Relaxed structures from a DFT study of gaseous Si(NH2)4; name: tetraaminosilane

They can include metastable forms and fragments. An ion may have rearranged or come apart. Learned potentials proposed many of the starting structures.

The cation of Si(NH2)4 (8 H, 4 N and 1 Si atoms, charge +1, doublet), relaxed in ωB97X-D3(BJ):
13
pbc="F F F"
Si 0.022 -0.112 0.197
N 0.355 0.696 1.617
H 0.985 0.325 2.314
H -0.063 1.568 1.9
N 1.079 0.256 -1.156
H 1.538 1.159 -1.234
H 1.126 -0.275 -2.02
N -1.277 0.748 -0.611
H -1.415 1.754 -0.581
H -1.831 0.305 -1.338
N -0.142 -1.77 0.272
H -0.609 -2.233 1.038
H 0.233 -2.42 -0.4
